Relaxed surfaces of La2Al7 (C2/m)

Miller indices refer to the conventional cell with roughly a = 10.9 Å, b = 4.4 Å, c = 8.7 Å, beta = 113.4°. A slab's termination, or an adsorbate's site, needn't be the most stable one. Unless it was free, the lattice is the bulk crystal's, which may come from another functional.

A (20-1) slab (21 Al and 6 La atoms), relaxed in r2SCAN with the first 12 atoms held:
27
Lattice="4.4362 0 0 2.2181 8.2111 0 0 0 30.8281" pbc="T T F"
Al 4.436 0.049 12.501
Al 2.218 5.61 13.074
La 4.436 3.245 13.303
Al 4.436 6.888 13.807
Al 2.218 1.399 14.617
Al 2.218 4.121 15.427
La 2.218 7.764 15.93
Al 4.436 5.399 16.16
Al 4.436 2.749 16.733
Al 2.218 1.448 17.754
Al 4.436 7.009 18.327
La 2.218 4.643 18.557
Al 4.436 4.177 7.524
La 2.218 1.896 8.002
Al 2.218 5.156 8.515
Al 4.436 0.424 9.879
Al 4.436 3.085 9.977
La 4.436 6.386 10.57
Al 2.218 4.041 10.966
Al 2.218 1.402 11.415
Al 4.436 2.196 19.211
Al 2.218 7.779 19.572
Al 4.436 6.315 20.925
La 2.218 1.372 21.349
Al 4.436 3.69 21.329
Al 2.218 4.792 22.061
Al 2.218 7.362 22.268

A (31-2) slab (28 Al and 8 La atoms), relaxed in r2SCAN with the first 18 atoms held:
36
Lattice="8.5054 0 0 -0.3849 8.5843 0 0 0 24.9608" pbc="T T F"
Al 1.751 6.698 10.441
Al 8.047 2.634 10.964
Al 6.144 4.844 11.022
La 3.059 3.693 11.147
Al 5.419 1.577 11.17
La 7.395 8.044 11.193
Al 4.31 6.894 11.317
Al 2.791 0.519 11.376
Al 0.197 5.039 11.899
Al 0.979 1.501 13.062
Al 6.891 6.021 13.585
Al 4.987 8.231 13.643
La 6.623 2.847 13.814
Al 4.263 4.964 13.791
La 1.902 7.08 13.768
Al 3.538 1.697 13.938
Al 1.635 3.906 13.997
Al 7.546 8.426 14.52
Al 2.923 3.319 7.798
Al 3.004 5.863 8.31
Al 0.756 7.773 8.264
La 4.223 0.429 8.425
La -0.027 4.693 8.494
Al 7.194 1.52 8.722
Al 5.371 3.472 8.803
Al 5.576 6.235 8.882
Al 1.326 1.687 9.093
Al -0.149 4.853 15.868
Al 4.106 0.305 16.078
Al 4.311 3.068 16.157
Al 2.488 5.02 16.238
La 1.204 1.848 16.467
La 5.459 6.111 16.535
Al 6.678 0.678 16.651
Al 0.036 7.352 16.697
Al 6.759 3.221 17.163

A (20-3) slab (56 Al and 16 La atoms), relaxed in r2SCAN with the first 26 atoms held:
72
Lattice="4.4362 0 0 0 30.437 0 0 0 26.9785" pbc="T T F"
Al 2.218 13.238 11.844
Al 0 28.456 11.844
Al 2.218 2.111 11.948
Al 0 17.329 11.948
Al 0 11.807 12.196
Al 2.218 27.026 12.196
Al 0 0.68 12.3
Al 2.218 15.899 12.3
La 0 4.211 12.879
Al 2.218 6.841 12.89
La 2.218 19.43 12.879
Al 0 22.06 12.89
Al 0 9.279 13.489
Al 2.218 24.497 13.489
Al 2.218 11.716 14.088
La 0 14.346 14.099
Al 0 26.935 14.088
La 2.218 29.565 14.099
Al 2.218 2.659 14.678
Al 0 17.877 14.678
Al 0 6.75 14.783
Al 2.218 21.969 14.783
Al 0 1.228 15.03
Al 2.218 16.447 15.03
Al 2.218 5.32 15.135
Al 0 20.538 15.135
Al 0 1.368 7.915
La 0 5.025 8.372
La 2.218 20.415 8.449
Al 2.218 2.653 8.61
Al 0 22.626 8.605
Al 2.218 23.888 8.929
Al 0 8.511 8.984
Al 2.218 7.14 9.238
Al 0 27.786 9.249
Al 2.218 12.477 9.273
Al 0 11.177 9.425
Al 2.218 26.519 9.416
Al 0 18.417 9.518
La 2.218 30.02 9.865
La 0 14.722 9.969
Al 2.218 17.227 10.054
Al 0 2.412 10.293
Al 2.218 4.738 10.654
Al 0 20.802 10.666
La 0 24.9 11.139
Al 0 7.024 11.217
La 2.218 9.692 11.233
Al 2.218 22.385 11.205
La 0 24.084 15.746
La 2.218 8.876 15.84
Al 0 11.391 15.774
Al 2.218 26.752 15.762
Al 2.218 12.974 16.312
Al 0 29.038 16.325
Al 2.218 0.927 16.685
Al 0 16.549 16.924
La 2.218 19.054 17.009
La 0 3.756 17.113
Al 2.218 15.359 17.46
Al 0 7.257 17.563
Al 2.218 22.599 17.553
Al 2.218 5.99 17.73
Al 0 21.298 17.706
Al 0 26.636 17.74
Al 0 9.888 18.05
Al 2.218 25.265 17.994
Al 0 0.686 18.368
Al 2.218 11.15 18.373
La 0 13.36 18.53
La 2.218 28.751 18.606
Al 2.218 1.971 19.063

A (11-2) slab (28 Al and 8 La atoms), relaxed in r2SCAN with the first 14 atoms held:
36
Lattice="5.8719 0 0 0.5575 10.5542 0 0 0 27.8023" pbc="T T F"
La 4.856 7.803 12.55
Al 0 0 12.63
Al 2.053 5.965 12.603
La 1.573 2.751 12.711
Al 4.376 4.59 12.658
Al 4.498 2.19 13.806
Al 3.377 10.367 13.996
Al 1.934 8.033 14.353
Al 6.127 5.655 14.543
La 3.18 5.094 15.638
Al 2.7 1.881 15.746
Al 0.377 3.256 15.691
Al 4.754 7.846 15.718
La 5.769 0.043 15.799
Al 5.985 5.186 7.994
Al 4.54 3.097 8.467
Al 3.021 1.124 9.052
Al 1.286 3.051 9.064
La 0.109 0.016 9.444
Al 5.919 7.378 9.419
La 2.999 5.737 9.548
Al 3.721 8.926 9.455
Al 6.021 4.944 10.704
Al 4.627 2.422 11.077
Al 1.922 8.373 11.371
Al 3.147 0.101 11.473
Al 1.699 7.792 16.981
Al 3.424 10.076 17
Al 6.017 5.409 17.24
Al 4.497 2.651 17.537
La 1.577 2.551 18.77
Al 4.602 0.443 18.913
La 4.72 7.862 18.915
Al 1.599 9.69 18.856
Al 4.154 4.727 19.014
Al 1.934 6.087 18.997

A (11-2) slab (56 Al and 16 La atoms), relaxed in r2SCAN:
72
Lattice="10.5689 0 0 -0.6195 11.7274 0 0 0 28.3488" pbc="T T F"
Al 4.995 0.181 8.015
Al 2.631 1.634 8.213
Al 0.315 2.932 8.189
Al 1.219 8.793 9.243
Al 7.272 0.426 9.264
Al 8.576 2.772 9.361
La 10.046 5.919 9.365
Al 2.423 11.028 9.393
La 5.295 3.007 9.545
La 4.702 8.83 9.507
Al 2.269 3.992 9.578
La 9.926 11.661 9.629
Al 6.753 5.885 9.873
Al 4.173 5.782 10.405
Al 7.385 10.137 10.8
Al 5.166 0.039 10.898
Al 2.572 1.556 10.928
Al 0.078 3.113 10.995
Al 1.964 7.189 11.125
Al 10.085 8.617 11.212
Al 8.305 4.414 11.545
Al 5.758 4.473 12.318
Al 4.642 2.061 12.539
Al 4.201 7.504 12.488
Al 5.425 9.859 12.546
Al 0.561 1.139 12.615
La 7.816 1.42 12.63
Al -0.236 6.09 12.567
La 7.442 7.397 12.552
La 2.046 10.267 12.618
Al 9.227 10.618 12.666
La 2.489 4.424 12.815
Al 10.209 3.381 13.784
Al 1.926 7.335 13.901
Al 10.016 8.586 14.104
Al 5.15 0.05 14.151
Al 2.626 1.48 14.198
Al 7.709 4.672 14.244
Al 5.231 5.923 14.448
Al 7.516 9.877 14.564
La 4.668 8.833 15.534
La 10.529 0.111 15.719
Al 7.215 0.392 15.734
Al 8.498 2.64 15.683
La 5.111 2.991 15.73
Al 1.731 3.399 15.803
La -0.286 5.861 15.797
Al 7.392 7.168 15.782
Al 2.514 11.197 15.81
Al 2.955 5.754 15.861
Al 1.398 8.785 16.031
Al 9.42 8.844 16.804
Al 7.64 4.641 17.137
Al 5.193 6.069 17.224
Al 7.078 10.145 17.354
Al 4.584 11.702 17.42
Al 2.61 1.492 17.451
Al 10.341 3.121 17.549
Al 2.983 7.476 17.944
Al 0.403 7.373 18.475
La 7.799 1.597 18.719
La 2.454 4.428 18.842
Al 4.887 9.266 18.771
La 1.861 10.251 18.804
Al 4.734 2.23 18.956
La 7.68 7.339 18.983
Al 9.149 10.486 18.988
Al 0.503 1.105 19.085
Al 5.937 4.465 19.106
Al 4.526 11.624 20.136
Al 6.841 10.326 20.16
Al 2.78 1.35 20.334
